Relaxed structures: P63/mmc Zn(0001) on R-3m KNdS2(10-14)

20 cells of Zn(0001) on 3 of KNdS2(10-14), with [10-10] along [20-2-1]; the film is strained by −4.0% and −4.7% in the plane and +9.2% along its normal. The learned potential PET-MAD placed the film on the substrate, for up to three pairs of terminations. DFT then relaxed up to 6 Å on each side of the interface, with the rest of the substrate held and the rest of the film rigid, and the same atoms of each slab alone.

The strained slab of P63/mmc Zn(0001) alone (Zn100), relaxed in r2SCAN+rVV10:
100
Lattice="0 8.7373 0 -12.5163 0 0 0 0 24" pbc="T T F"
Zn -10.301 0.163 6.926
Zn -7.797 0.162 6.916
Zn -5.293 0.162 6.929
Zn -2.79 0.163 6.919
Zn -0.286 0.162 6.924
Zn -11.551 2.348 6.919
Zn -9.048 2.347 6.928
Zn -6.544 2.346 6.913
Zn -4.041 2.346 6.933
Zn -1.54 2.348 6.909
Zn -10.3 4.532 6.923
Zn -7.796 4.53 6.934
Zn -5.293 4.53 6.927
Zn -2.79 4.533 6.925
Zn -0.286 4.531 6.932
Zn -11.55 6.717 6.912
Zn -9.048 6.716 6.924
Zn -6.544 6.715 6.909
Zn -4.042 6.715 6.925
Zn -1.54 6.715 6.908
Zn -0.285 1.619 9.446
Zn -0.285 5.988 9.441
Zn -1.536 8.172 9.435
Zn -10.298 1.619 9.468
Zn -7.794 1.619 9.465
Zn -5.291 1.619 9.469
Zn -2.788 1.619 9.491
Zn -11.549 3.804 9.484
Zn -9.047 3.804 9.465
Zn -6.543 3.804 9.48
Zn -4.039 3.803 9.453
Zn -1.536 3.803 9.47
Zn -10.298 5.989 9.467
Zn -7.794 5.988 9.454
Zn -5.291 5.989 9.473
Zn -2.787 5.989 9.486
Zn -11.55 8.172 9.492
Zn -9.046 8.172 9.46
Zn -6.544 8.173 9.465
Zn -4.039 8.172 9.463
Zn -10.294 0.166 12.095
Zn -7.791 0.166 12.095
Zn -5.287 0.166 12.095
Zn -2.784 0.166 12.095
Zn -0.281 0.166 12.095
Zn -11.546 2.351 12.095
Zn -9.042 2.351 12.095
Zn -6.539 2.351 12.095
Zn -4.036 2.351 12.095
Zn -1.533 2.351 12.095
Zn -10.294 4.535 12.095
Zn -7.791 4.535 12.095
Zn -5.287 4.535 12.095
Zn -2.784 4.535 12.095
Zn -0.281 4.535 12.095
Zn -11.546 6.719 12.095
Zn -9.042 6.719 12.095
Zn -6.539 6.719 12.095
Zn -4.036 6.719 12.095
Zn -1.533 6.719 12.095
Zn -10.293 1.617 14.674
Zn -7.79 1.617 14.674
Zn -5.287 1.617 14.674
Zn -2.783 1.617 14.674
Zn -0.28 1.617 14.674
Zn -11.545 3.801 14.674
Zn -9.041 3.801 14.674
Zn -6.538 3.801 14.674
Zn -4.035 3.801 14.674
Zn -1.532 3.801 14.674
Zn -10.293 5.986 14.674
Zn -7.79 5.986 14.674
Zn -5.287 5.986 14.674
Zn -2.783 5.986 14.674
Zn -0.28 5.986 14.674
Zn -11.545 8.17 14.674
Zn -9.041 8.17 14.674
Zn -6.538 8.17 14.674
Zn -4.035 8.17 14.674
Zn -1.532 8.17 14.674
Zn -10.293 0.165 17.253
Zn -7.79 0.165 17.253
Zn -5.286 0.165 17.253
Zn -2.783 0.165 17.253
Zn -0.28 0.165 17.253
Zn -11.544 2.349 17.253
Zn -9.041 2.349 17.253
Zn -6.538 2.349 17.253
Zn -4.035 2.349 17.253
Zn -1.531 2.349 17.253
Zn -10.293 4.534 17.253
Zn -7.79 4.534 17.253
Zn -5.286 4.534 17.253
Zn -2.783 4.534 17.253
Zn -0.28 4.534 17.253
Zn -11.544 6.718 17.253
Zn -9.041 6.718 17.253
Zn -6.538 6.718 17.253
Zn -4.035 6.718 17.253
Zn -1.531 6.718 17.253
